Relaxed structures from a DFT study of one He atom in hydrogenated amorphous carbon (a-C:H) with 36% H (modelled as C96H54)

They can include metastable forms, forms that only their symmetry keeps from distorting, and reference structures, such as a clean host or a free molecule. Many lattices were held, and may come from another functional. Learned potentials proposed many of the starting structures, and made any amorphous part.

A cell of the film with one added He (96 C, 54 H and 1 He atoms), relaxed in r2SCAN+rVV10:
151
Lattice="10.3738 -0.4074 0.0227 -0.4017 10.5563 0.1752 0.0237 0.1785 10.1646" pbc="T T T"
C 5.768 2.319 0.231
C 5.972 4.819 0.245
C 5.146 7.209 0.185
H 1.233 9.31 0.287
C 3.74 9.306 0.318
C 4.981 3.683 0.379
C 4.972 1.03 0.643
C 3.402 1.383 0.566
H 9.662 6.018 0.701
C 6.174 6.204 0.831
C 0.767 2.174 0.864
H 10.134 2.186 0.947
H 6.659 2.4 0.858
H 7.198 8.911 0.868
H 2.086 6.345 0.967
C 8.716 6.446 1.035
H 3.018 9.666 1.046
H 2.845 0.59 1.077
C 3.157 6.234 1.12
C 4.548 8.315 1.15
C 3.071 2.629 1.27
H 1.246 7.883 1.299
H 0.728 1.216 1.41
C 1.823 3.044 1.468
C 4.09 3.64 1.557
H 1.083 5.06 1.948
C 6.911 8.928 1.923
C 5.396 0.305 1.993
C 3.303 4.899 1.986
H 7.39 1.141 2.108
C 3.698 7.38 2.08
C 5.425 9.283 2.067
C 8.579 7.012 2.245
H -0.342 9.509 2.21
C 1.849 4.341 2.256
C 1.419 8.306 2.274
H 4.732 3.313 2.382
C 6.153 6.434 2.372
H 7.566 9.662 2.397
H 4.508 0.29 2.647
C 7.208 7.568 2.632
C 6.534 0.96 2.77
H 6.56 5.54 2.867
C 2.595 8.077 2.877
C 0.194 8.862 2.919
H 9.465 4.543 2.988
C 4.692 6.673 3.056
C 9.738 7.189 3.149
H 5.193 9.001 3.097
C 3.97 5.284 3.336
He 9.424 0.689 3.409
H 8.338 2.916 3.416
H 6.892 0.19 3.468
H 4.831 4.636 3.533
H 1.222 0.128 3.694
C 6.379 2.139 3.684
H 7.227 7.789 3.708
C 1.803 4.125 3.774
H 2.1 3.071 3.933
C -0.105 6.647 3.906
C 7.424 2.913 4
C 9.807 4.843 3.986
C 0.539 9.657 4.165
H -0.029 3.264 4.293
C 2.712 8.419 4.309
H 4.507 3.008 4.367
C 2.942 4.899 4.408
C 4.855 7.308 4.399
C 0.452 4.235 4.492
H 0.78 6.889 4.493
H 8.925 4.78 4.619
C 5.286 2.314 4.697
H -0.344 9.766 4.804
H 4.759 1.376 4.899
H 5.767 7.066 4.947
C 1.696 9.102 4.938
C 3.873 7.966 5.047
C 7.363 3.469 5.403
H 9.044 2.166 5.512
H 7.327 4.565 5.481
H 5.563 10.334 5.597
C 3.08 4.68 5.744
H 5.042 5.473 5.784
H 8.796 6.707 5.843
C 6.06 2.845 5.936
C 0.636 4.229 5.99
C 6.701 0.248 6.063
H 3.683 10.395 6.09
C 8.555 2.846 6.218
H 7.745 9.223 6.197
C 1.811 9.493 6.325
H 3.788 2.045 6.55
C 1.903 4.2 6.548
C 4.382 4.95 6.48
C 4.008 8.334 6.511
H 9.663 0.7 6.594
C 7.452 10.207 6.559
H 5.078 8.556 6.669
C 6.506 1.569 6.75
C 9.731 3.724 6.842
C 8.541 6.257 6.798
H -0.245 9.586 6.802
C 3.247 9.642 6.763
C 5.172 3.661 6.951
C 0.769 9.79 7.135
C 8.764 0.514 7.206
H 2.471 1.185 7.306
C 7.93 1.863 7.28
C 9.112 5.027 7.347
C 4.305 2.486 7.397
C 4.061 5.888 7.627
C 3.694 7.299 7.58
H 7.085 7.673 7.601
C 7.647 6.748 7.688
C 5.471 1.579 7.931
C 2.076 3.62 7.917
H 9.802 1.951 7.991
C 2.646 0.63 8.226
C 9.994 2.99 8.181
C 3.36 10.144 8.18
C 5.715 3.888 8.387
C 9.297 -0.093 8.53
C 4.998 0.289 8.507
C 3.352 2.985 8.499
C 1.014 10.324 8.533
C 0.99 3.22 8.616
C 8.641 4.849 8.602
H 8.955 9.374 8.551
C 7.733 2.372 8.72
C 3.377 7.684 8.844
C 6.228 2.542 8.915
C 4.024 5.469 8.916
C 7.605 5.887 8.929
C 0.361 0.635 9.089
C 8.818 3.452 9.091
C 6.44 4.974 9.133
C 4.348 4.034 9.172
H 0.919 8.242 9.241
C 2.998 9.042 9.234
H 8.543 -0.002 9.319
C 2.737 1.743 9.313
H 7.999 1.553 9.391
C 1.46 9.176 9.435
C 1.175 2.039 9.536
H 5.642 7.85 9.478
C 4.993 0.097 9.829
C 3.846 6.633 9.874
H 7.543 7.751 9.944
H 0.254 0.176 10.078
H 9.022 3.408 10.164
C 7.585 6.707 10.27

A cell of the film with one added He (96 C, 54 H and 1 He atoms), relaxed in r2SCAN+rVV10:
151
Lattice="10.3738 -0.4074 0.0227 -0.4017 10.5563 0.1752 0.0237 0.1785 10.1646" pbc="T T T"
C 5.768 2.319 0.231
C 5.97 4.819 0.244
C 5.146 7.209 0.185
H 1.239 9.325 0.291
C 3.742 9.307 0.318
C 4.979 3.683 0.378
C 4.973 1.03 0.644
C 3.403 1.382 0.568
H 9.66 6.014 0.699
C 6.172 6.203 0.831
C 0.764 2.181 0.863
H 10.135 2.203 0.94
H 6.659 2.401 0.859
H 7.205 8.91 0.87
H 2.089 6.352 0.981
C 8.715 6.442 1.033
H 3.021 9.667 1.048
H 2.846 0.59 1.081
C 3.159 6.237 1.123
C 4.551 8.315 1.149
C 3.071 2.63 1.27
H 1.246 7.885 1.296
H 0.713 1.227 1.415
C 1.823 3.047 1.466
C 4.091 3.642 1.557
H 1.084 5.063 1.948
C 6.915 8.926 1.924
C 5.4 0.303 1.992
C 3.304 4.901 1.987
H 7.4 1.135 2.114
C 3.7 7.382 2.081
C 5.43 9.281 2.066
C 8.579 7.007 2.243
H -0.345 9.502 2.204
C 1.85 4.343 2.255
C 1.418 8.306 2.272
H 4.733 3.314 2.382
C 6.152 6.434 2.372
H 7.57 9.659 2.402
H 4.514 0.288 2.648
C 7.209 7.565 2.633
C 6.539 0.955 2.771
H 6.558 5.538 2.867
C 2.594 8.081 2.876
C 0.191 8.86 2.915
H 9.465 4.537 2.985
C 4.692 6.675 3.057
C 9.739 7.184 3.146
H 5.197 8.999 3.096
C 3.971 5.286 3.337
H 8.351 2.888 3.426
H 6.893 0.183 3.471
H 4.831 4.638 3.535
H 1.199 0.135 3.69
C 6.383 2.134 3.683
H 7.229 7.785 3.708
C 1.803 4.124 3.773
H 2.102 3.071 3.93
C -0.103 6.642 3.901
C 7.432 2.901 4.003
C 9.807 4.838 3.982
C 0.529 9.66 4.162
H -0.027 3.259 4.292
C 2.708 8.425 4.308
H 4.511 3.009 4.364
C 2.941 4.899 4.409
C 4.852 7.312 4.4
C 0.452 4.232 4.491
H 0.782 6.883 4.487
H 8.925 4.777 4.615
C 5.288 2.314 4.695
H -0.357 9.758 4.799
H 4.76 1.377 4.895
C 1.691 9.11 4.935
H 5.762 7.07 4.951
C 3.868 7.97 5.047
C 7.368 3.462 5.402
H 9.045 2.157 5.514
H 7.334 4.558 5.476
H 5.563 10.332 5.598
C 3.08 4.678 5.744
H 5.04 5.474 5.785
H 8.786 6.703 5.836
C 6.062 2.843 5.936
C 0.635 4.227 5.988
C 6.7 0.245 6.066
H 3.682 10.396 6.091
C 8.557 2.84 6.219
H 7.743 9.218 6.204
C 1.807 9.498 6.324
H 3.789 2.042 6.549
C 1.902 4.197 6.547
C 4.381 4.95 6.481
C 4.004 8.336 6.51
H 9.662 0.695 6.599
C 7.45 10.204 6.564
H 5.074 8.558 6.667
C 6.506 1.567 6.751
C 9.729 3.721 6.84
C 8.532 6.253 6.791
H -0.248 9.589 6.805
C 3.244 9.643 6.763
C 5.173 3.66 6.95
C 0.766 9.792 7.137
C 8.762 0.51 7.211
H 2.47 1.187 7.308
C 7.93 1.86 7.282
C 9.101 5.022 7.34
C 4.306 2.484 7.397
C 4.058 5.888 7.628
C 3.692 7.3 7.581
H 7.083 7.675 7.599
C 7.642 6.748 7.685
C 5.471 1.579 7.931
C 2.075 3.611 7.913
H 9.797 1.951 7.994
C 2.645 0.631 8.226
C 9.993 2.99 8.181
C 3.358 10.144 8.181
C 5.713 3.888 8.387
C 9.296 -0.095 8.536
C 4.997 0.289 8.507
C 3.351 2.982 8.498
C 1.013 10.326 8.535
C 0.99 3.213 8.611
C 8.631 4.846 8.595
H 8.954 9.373 8.558
C 7.733 2.371 8.721
C 3.377 7.686 8.844
C 6.227 2.542 8.915
C 4.02 5.469 8.916
C 7.6 5.887 8.925
C 0.36 0.635 9.093
C 8.815 3.453 9.09
C 6.436 4.974 9.132
C 4.346 4.034 9.171
He 1.096 6.057 9.197
C 2.998 9.043 9.235
H 8.542 -0.002 9.325
C 2.737 1.742 9.315
H 0.911 8.256 9.254
H 7.998 1.553 9.394
C 1.46 9.184 9.44
C 1.174 2.037 9.537
H 5.641 7.849 9.476
C 4.993 0.097 9.829
C 3.843 6.634 9.875
H 7.543 7.75 9.943
H 0.254 0.175 10.081
H 9.018 3.415 10.163
C 7.584 6.706 10.268

A cell of the film with one added He (96 C, 54 H and 1 He atoms), relaxed in r2SCAN+rVV10:
151
Lattice="10.3738 -0.4074 0.0227 -0.4017 10.5563 0.1752 0.0237 0.1785 10.1646" pbc="T T T"
C 5.768 2.318 0.237
C 5.148 7.208 0.191
C 5.971 4.817 0.252
H 1.239 9.314 0.289
C 3.743 9.306 0.322
C 4.98 3.682 0.385
C 3.404 1.382 0.575
C 4.974 1.03 0.65
H 9.661 6.01 0.708
C 6.173 6.202 0.838
C 0.766 2.178 0.872
H 10.136 2.198 0.95
H 6.659 2.401 0.865
H 7.205 8.908 0.876
H 2.087 6.344 0.969
C 8.716 6.439 1.042
H 2.847 0.589 1.086
C 3.157 6.235 1.123
H 3.02 9.666 1.051
C 4.55 8.314 1.154
C 3.072 2.628 1.279
H 1.242 7.879 1.302
H 0.717 1.222 1.422
C 1.824 3.044 1.475
C 4.091 3.641 1.563
C 6.914 8.924 1.93
C 5.4 0.302 1.999
C 3.303 4.9 1.992
H 1.083 5.06 1.955
H 7.4 1.134 2.12
C 3.697 7.381 2.084
C 5.429 9.28 2.072
H -0.349 9.498 2.208
C 1.85 4.341 2.261
C 8.578 7.004 2.252
C 1.415 8.304 2.276
H 4.734 3.315 2.389
C 6.151 6.433 2.378
H 7.57 9.657 2.408
C 7.208 7.564 2.64
H 4.514 0.287 2.654
C 6.539 0.953 2.778
H 6.556 5.538 2.875
C 2.592 8.08 2.88
C 0.189 8.858 2.92
H 9.467 4.533 2.991
C 4.689 6.675 3.061
H 5.196 8.998 3.101
C 9.738 7.182 3.154
C 3.969 5.286 3.342
H 8.352 2.884 3.432
H 6.893 0.181 3.477
H 4.83 4.638 3.54
H 1.192 0.139 3.688
C 6.384 2.132 3.69
H 7.228 7.784 3.715
C 1.805 4.121 3.779
H 2.106 3.068 3.935
C -0.1 6.638 3.905
C 7.433 2.898 4.009
C 9.81 4.834 3.988
C 0.527 9.663 4.163
H -0.026 3.253 4.29
C 2.707 8.431 4.311
H 4.512 3.009 4.37
C 2.941 4.898 4.414
C 4.849 7.312 4.403
C 0.453 4.224 4.495
H 0.79 6.879 4.484
H 8.927 4.774 4.62
C 5.289 2.313 4.701
H -0.357 9.76 4.803
H 4.759 1.376 4.902
C 1.694 9.121 4.936
H 5.759 7.069 4.955
C 3.867 7.974 5.05
C 7.37 3.459 5.409
H 9.045 2.151 5.52
H 7.337 4.555 5.482
H 5.566 10.333 5.601
C 3.08 4.675 5.75
H 5.04 5.47 5.785
H 8.773 6.688 5.837
C 6.063 2.841 5.942
C 0.636 4.213 5.993
C 6.701 0.244 6.072
H 3.694 10.403 6.098
C 8.558 2.835 6.225
H 7.743 9.216 6.21
C 1.812 9.516 6.322
C 4.383 4.949 6.485
C 4.007 8.341 6.513
H 9.661 0.692 6.606
H 3.789 2.044 6.556
C 1.903 4.188 6.551
C 7.45 10.201 6.572
H 5.076 8.565 6.665
C 6.506 1.566 6.758
C 9.73 3.714 6.847
C 8.523 6.242 6.795
H -0.242 9.594 6.805
C 3.249 9.65 6.766
C 5.174 3.66 6.956
He 0.958 6.874 7.028
C 0.771 9.805 7.136
C 8.762 0.507 7.219
H 2.473 1.189 7.316
C 7.93 1.857 7.289
C 9.099 5.015 7.346
C 4.306 2.485 7.403
C 4.064 5.889 7.631
C 3.704 7.304 7.585
H 7.076 7.664 7.603
C 7.639 6.74 7.691
C 5.471 1.579 7.937
C 2.076 3.616 7.923
H 9.803 1.946 8.002
C 2.649 0.633 8.234
C 9.994 2.985 8.188
C 3.362 10.146 8.185
C 5.715 3.887 8.394
C 9.298 -0.097 8.543
C 4.999 0.29 8.514
C 3.353 2.985 8.506
C 1.016 10.327 8.538
C 0.99 3.219 8.623
C 8.636 4.842 8.605
H 8.958 9.371 8.564
C 7.733 2.368 8.728
C 3.384 7.687 8.848
C 6.228 2.542 8.922
C 4.025 5.47 8.92
C 7.603 5.883 8.934
C 0.363 0.634 9.099
C 8.817 3.448 9.098
C 6.438 4.972 9.14
C 4.348 4.034 9.177
H 0.92 8.243 9.249
C 3.002 9.043 9.237
H 8.545 -0.006 9.333
C 2.739 1.744 9.322
H 7.997 1.55 9.401
C 1.463 9.177 9.437
C 1.177 2.039 9.545
H 5.646 7.849 9.485
C 4.995 0.097 9.836
C 3.848 6.634 9.878
H 7.546 7.747 9.95
H 0.259 0.174 10.087
H 9.021 3.407 10.171
C 7.586 6.704 10.275

A cell of the film with one added He (96 C, 54 H and 1 He atoms), relaxed in r2SCAN+rVV10:
151
Lattice="10.3738 -0.4074 0.0227 -0.4017 10.5563 0.1752 0.0237 0.1785 10.1646" pbc="T T T"
C 5.768 2.32 0.231
C 5.971 4.819 0.245
C 5.147 7.21 0.184
H 1.237 9.312 0.293
C 3.742 9.307 0.318
C 4.98 3.684 0.379
C 4.972 1.031 0.643
C 3.402 1.384 0.568
H 9.659 6.009 0.7
C 6.173 6.204 0.831
C 0.764 2.183 0.863
H 10.134 2.203 0.94
H 6.658 2.401 0.859
H 7.205 8.911 0.87
H 2.089 6.347 0.964
C 8.714 6.44 1.034
H 3.02 9.667 1.047
H 2.845 0.591 1.079
C 3.159 6.237 1.118
C 4.551 8.316 1.148
C 3.07 2.632 1.271
H 1.242 7.871 1.298
H 0.715 1.227 1.415
C 1.822 3.05 1.468
C 4.09 3.643 1.557
H 1.084 5.068 1.943
C 6.915 8.927 1.924
C 5.4 0.304 1.992
C 3.304 4.903 1.985
H 7.4 1.135 2.115
C 3.699 7.383 2.079
C 5.429 9.282 2.066
C 8.578 7.004 2.244
H -0.347 9.494 2.202
C 1.849 4.349 2.253
C 1.416 8.297 2.271
H 4.732 3.316 2.383
C 6.152 6.435 2.371
H 7.57 9.659 2.403
H 4.513 0.288 2.647
C 7.209 7.566 2.632
C 6.538 0.955 2.772
H 6.557 5.539 2.866
C 2.593 8.079 2.875
C 0.189 8.851 2.914
H 9.465 4.532 2.986
C 4.692 6.677 3.055
C 9.736 7.18 3.148
H 5.196 9 3.095
C 3.971 5.289 3.335
H 8.353 2.885 3.428
H 6.891 0.183 3.471
H 4.832 4.64 3.533
H 1.226 0.117 3.65
C 6.383 2.135 3.684
H 7.229 7.785 3.708
C 1.804 4.134 3.772
H 2.112 3.086 3.919
C -0.106 6.638 3.903
C 7.433 2.9 4.004
C 9.806 4.834 3.983
C 0.535 9.659 4.151
H -0.019 3.258 4.302
C 2.708 8.424 4.307
H 4.512 3.012 4.364
C 2.944 4.907 4.408
C 4.854 7.314 4.397
C 0.456 4.235 4.494
H 0.78 6.879 4.489
H 8.924 4.772 4.615
C 5.288 2.316 4.695
H -0.349 9.791 4.786
H 4.759 1.379 4.896
H 5.764 7.073 4.947
C 1.69 9.106 4.934
C 3.869 7.97 5.045
He 1.318 1.596 5.336
C 7.369 3.464 5.403
H 9.049 2.162 5.517
H 7.334 4.56 5.474
H 5.561 10.335 5.6
C 3.082 4.686 5.744
H 5.046 5.475 5.783
H 8.79 6.706 5.84
C 6.063 2.845 5.936
C 0.638 4.243 5.992
C 6.699 0.247 6.066
H 3.674 10.396 6.09
C 8.559 2.844 6.221
H 7.741 9.219 6.207
C 1.803 9.488 6.326
H 3.788 2.045 6.549
C 4.385 4.953 6.479
C 4.005 8.336 6.509
H 9.659 0.694 6.601
C 1.903 4.213 6.551
C 7.448 10.204 6.566
H 5.074 8.56 6.666
C 6.506 1.569 6.751
C 9.731 3.728 6.843
C 8.536 6.257 6.796
H -0.25 9.58 6.808
C 3.241 9.641 6.763
C 5.174 3.662 6.95
C 0.764 9.78 7.141
C 8.76 0.511 7.213
H 2.471 1.184 7.31
C 7.93 1.862 7.283
C 9.108 5.028 7.346
C 4.304 2.488 7.397
C 4.064 5.89 7.627
C 3.695 7.301 7.58
H 7.08 7.672 7.599
C 7.643 6.748 7.687
C 5.47 1.58 7.931
C 2.075 3.624 7.918
H 9.8 1.954 7.992
C 2.644 0.629 8.227
C 9.994 2.992 8.181
C 3.357 10.143 8.181
C 5.715 3.889 8.387
C 9.294 -0.094 8.538
C 4.996 0.289 8.506
C 3.351 2.987 8.499
C 1.012 10.321 8.537
C 0.99 3.221 8.615
C 8.638 4.85 8.602
H 8.951 9.373 8.56
C 7.733 2.373 8.721
C 3.377 7.685 8.844
C 6.227 2.543 8.916
C 4.026 5.47 8.915
C 7.603 5.888 8.928
C 0.36 0.635 9.093
C 8.816 3.454 9.091
C 6.439 4.974 9.133
C 4.348 4.035 9.171
C 2.998 9.042 9.235
H 8.541 0 9.328
C 2.736 1.744 9.314
H 0.919 8.242 9.251
H 7.999 1.555 9.395
C 1.461 9.177 9.441
C 1.175 2.04 9.536
H 5.644 7.852 9.477
C 4.992 0.098 9.829
C 3.847 6.635 9.873
H 7.545 7.751 9.945
H 0.255 0.177 10.083
H 9.02 3.412 10.164
C 7.585 6.707 10.269

A cell of the film with one added He (96 C, 54 H and 1 He atoms), relaxed in r2SCAN+rVV10:
151
Lattice="10.3738 -0.4074 0.0227 -0.4017 10.5563 0.1752 0.0237 0.1785 10.1646" pbc="T T T"
C 7.56 6.5 0.15
C 5.765 2.328 0.232
C 5.146 7.215 0.193
He 9.408 8.45 0.199
C 5.959 4.822 0.253
H 1.25 9.328 0.291
C 3.746 9.318 0.316
C 4.972 3.689 0.38
C 4.974 1.039 0.644
C 3.402 1.392 0.567
H 9.625 5.907 0.79
C 6.16 6.202 0.847
C 0.764 2.186 0.861
H 10.133 2.202 0.94
H 6.655 2.414 0.861
H 7.198 8.91 0.884
H 2.078 6.351 0.958
H 3.024 9.679 1.044
H 2.844 0.597 1.072
C 3.149 6.244 1.117
C 8.682 6.353 1.109
C 4.546 8.323 1.153
C 3.067 2.635 1.275
H 1.209 7.876 1.305
H 0.719 1.227 1.405
C 1.819 3.051 1.47
C 4.084 3.648 1.559
C 6.911 8.925 1.938
C 5.399 0.313 1.995
C 3.295 4.908 1.987
H 1.075 5.065 1.956
H 7.399 1.145 2.118
C 3.684 7.392 2.079
C 5.424 9.287 2.074
C 1.844 4.346 2.259
C 8.555 6.967 2.295
C 1.389 8.302 2.278
H 9.991 9.083 2.256
H 4.728 3.325 2.384
C 6.13 6.437 2.386
H 7.566 9.657 2.417
H 4.511 0.3 2.649
C 7.191 7.563 2.654
C 6.537 0.965 2.775
H 6.531 5.542 2.886
C 2.574 8.088 2.873
C 0.164 8.849 2.935
H 9.466 4.531 3.002
C 4.673 6.683 3.059
H 5.185 9.008 3.102
C 9.722 7.169 3.184
C 3.959 5.294 3.337
H 8.347 2.904 3.427
H 6.89 0.195 3.476
H 4.822 4.65 3.533
H 1.171 0.134 3.689
C 6.38 2.147 3.685
H 7.199 7.79 3.728
C 1.803 4.123 3.777
H 2.109 3.071 3.931
C -0.099 6.63 3.926
C 7.427 2.917 4.003
C 9.81 4.827 3.999
C 0.51 9.661 4.172
H -0.02 3.248 4.306
C 2.695 8.438 4.305
H 4.507 3.023 4.362
C 2.937 4.905 4.41
C 4.835 7.319 4.399
C 0.455 4.224 4.5
H 0.795 6.869 4.499
H 8.93 4.767 4.633
C 5.284 2.33 4.696
H 10.004 9.352 4.84
H 4.756 1.393 4.898
C 1.682 9.122 4.936
H 5.744 7.075 4.95
C 3.855 7.982 5.044
C 7.361 3.486 5.401
H 9.041 2.191 5.514
H 7.322 4.582 5.47
H 5.559 10.348 5.603
C 3.079 4.689 5.745
H 5.039 5.485 5.783
C 6.058 2.861 5.935
H 8.791 6.735 5.872
C 0.637 4.236 5.996
C 6.7 0.265 6.063
H 3.683 10.409 6.087
C 8.552 2.87 6.222
H 7.748 9.243 6.196
C 1.808 9.513 6.323
H 3.788 2.06 6.549
C 4.38 4.963 6.481
C 4 8.348 6.507
H 9.661 0.732 6.575
C 1.904 4.212 6.552
C 7.454 10.229 6.554
C 6.505 1.586 6.749
H 5.071 8.566 6.657
C 9.73 3.743 6.849
C 8.539 6.28 6.825
H -0.245 9.606 6.807
C 3.245 9.657 6.76
C 5.172 3.676 6.951
C 0.77 9.808 7.138
C 8.767 0.542 7.194
H 2.474 1.2 7.305
C 7.929 1.883 7.277
C 4.305 2.501 7.397
C 9.111 5.044 7.361
C 4.06 5.901 7.627
C 3.692 7.313 7.579
H 7.091 7.694 7.645
C 7.651 6.767 7.724
C 5.471 1.594 7.93
C 2.077 3.637 7.921
H 9.808 1.966 7.99
C 2.651 0.646 8.225
C 9.994 3.005 8.184
C 3.364 10.159 8.178
C 5.714 3.9 8.39
C 9.307 -0.068 8.508
C 5.001 0.302 8.506
C 3.352 3 8.499
H 8.971 9.408 8.501
C 1.019 10.34 8.534
C 0.991 3.241 8.619
C 8.639 4.856 8.615
C 7.732 2.382 8.72
C 3.38 7.699 8.843
C 6.226 2.554 8.916
C 4.023 5.481 8.915
C 7.605 5.89 8.955
C 0.368 0.663 9.079
C 8.817 3.458 9.097
C 6.436 4.981 9.144
C 4.345 4.045 9.172
H 0.936 8.255 9.247
C 3.004 9.057 9.232
H 8.549 -0.001 9.297
C 2.74 1.759 9.312
H 7.996 1.558 9.386
C 1.47 9.194 9.437
C 1.178 2.057 9.532
H 5.654 7.854 9.49
C 4.998 0.108 9.829
C 3.845 6.645 9.874
H 7.58 7.729 10.011
H 0.263 0.223 10.07
H 9.02 3.41 10.169

A cell of the film with one added He (96 C, 54 H and 1 He atoms), relaxed in r2SCAN+rVV10:
151
Lattice="10.3738 -0.4074 0.0227 -0.4017 10.5563 0.1752 0.0237 0.1785 10.1646" pbc="T T T"
C 5.776 2.308 0.227
C 5.979 4.81 0.241
C 5.15 7.199 0.185
H 1.236 9.303 0.282
C 3.745 9.296 0.314
C 4.99 3.673 0.376
C 4.978 1.019 0.639
C 3.411 1.375 0.561
H 9.667 6.027 0.699
C 6.175 6.193 0.831
C 0.782 2.182 0.859
H 10.162 2.218 0.941
H 6.667 2.388 0.855
H 7.24 8.924 0.934
H 2.09 6.33 0.963
C 8.716 6.44 1.039
H 3.023 9.658 1.042
He 8.945 0.408 1.101
H 2.851 0.584 1.073
C 3.161 6.223 1.117
C 4.551 8.303 1.148
C 3.087 2.621 1.268
H 1.244 7.868 1.293
H 0.729 1.231 1.414
C 1.84 3.041 1.46
C 4.104 3.632 1.557
H 1.092 5.049 1.945
C 5.391 0.294 1.993
C 3.311 4.889 1.985
C 6.907 8.907 1.976
H 7.377 1.133 2.132
C 3.699 7.368 2.077
C 5.419 9.266 2.078
H -0.347 9.486 2.199
C 1.86 4.331 2.252
C 8.576 6.992 2.254
C 1.418 8.292 2.267
H 4.748 3.308 2.381
C 6.149 6.411 2.373
H 7.533 9.623 2.507
H 4.495 0.279 2.636
C 7.202 7.532 2.655
C 6.518 0.95 2.781
H 6.546 5.507 2.86
C 2.594 8.068 2.871
C 0.192 8.848 2.912
H 9.471 4.528 2.982
C 4.69 6.661 3.055
H 5.163 8.989 3.102
C 9.74 7.173 3.152
C 3.972 5.274 3.336
H 8.336 2.886 3.416
H 6.867 0.184 3.488
H 4.832 4.628 3.537
H 1.208 0.127 3.673
C 6.367 2.134 3.686
H 7.224 7.728 3.734
C 1.809 4.111 3.77
H 2.108 3.058 3.929
C -0.098 6.631 3.903
C 7.419 2.9 3.998
C 9.813 4.826 3.981
C 0.534 9.655 4.152
H -0.022 3.246 4.288
C 2.709 8.416 4.302
H 4.499 3.008 4.375
C 2.944 4.889 4.406
C 4.85 7.297 4.398
C 0.457 4.219 4.487
H 0.791 6.87 4.484
H 8.93 4.764 4.612
C 5.279 2.314 4.701
H -0.35 9.762 4.791
H 4.753 1.375 4.903
C 1.696 9.105 4.927
H 5.757 7.053 4.951
C 3.868 7.958 5.043
C 7.364 3.463 5.398
H 9.045 2.162 5.502
H 7.329 4.559 5.472
H 5.559 10.326 5.596
C 3.083 4.671 5.741
H 5.045 5.464 5.782
H 8.802 6.699 5.841
C 6.061 2.84 5.935
C 0.64 4.217 5.985
C 6.7 0.241 6.057
H 3.69 10.387 6.087
C 8.557 2.84 6.212
H 7.745 9.217 6.181
C 1.813 9.493 6.316
H 3.791 2.039 6.548
C 1.907 4.191 6.544
C 4.385 4.942 6.478
C 4.006 8.325 6.506
C 7.454 10.202 6.545
H 9.666 0.697 6.574
C 6.508 1.562 6.745
H 5.076 8.545 6.662
C 9.734 3.716 6.838
C 8.548 6.25 6.797
H -0.241 9.589 6.793
C 3.249 9.635 6.758
C 5.176 3.654 6.95
C 0.772 9.788 7.128
C 8.769 0.508 7.189
H 2.477 1.179 7.302
C 7.934 1.855 7.27
C 9.117 5.018 7.345
C 4.309 2.479 7.396
C 4.064 5.879 7.625
C 3.694 7.29 7.577
H 7.097 7.67 7.601
C 7.655 6.743 7.688
C 5.475 1.571 7.927
C 2.081 3.613 7.914
H 9.807 1.941 7.986
C 2.652 0.623 8.222
C 9.998 2.98 8.175
C 3.364 10.135 8.176
C 5.721 3.88 8.385
C 9.303 -0.107 8.509
C 5.003 0.279 8.503
C 3.357 2.978 8.497
H 8.972 9.364 8.518
C 1.019 10.318 8.527
C 0.995 3.213 8.611
C 8.646 4.84 8.601
C 7.739 2.361 8.711
C 3.379 7.675 8.841
C 6.233 2.533 8.911
C 4.03 5.46 8.914
C 7.611 5.882 8.929
C 0.364 0.627 9.082
C 8.822 3.441 9.087
C 6.447 4.966 9.13
C 4.354 4.026 9.17
H 0.922 8.235 9.235
C 3.002 9.033 9.23
H 8.537 -0.031 9.285
C 2.743 1.737 9.309
H 8.005 1.538 9.376
C 1.463 9.169 9.43
C 1.182 2.034 9.532
H 5.647 7.841 9.478
C 4.999 0.086 9.826
C 3.85 6.624 9.872
H 7.542 7.748 9.95
H 9.024 3.395 10.159
H -0.143 10.721 10.242
C 7.587 6.702 10.273
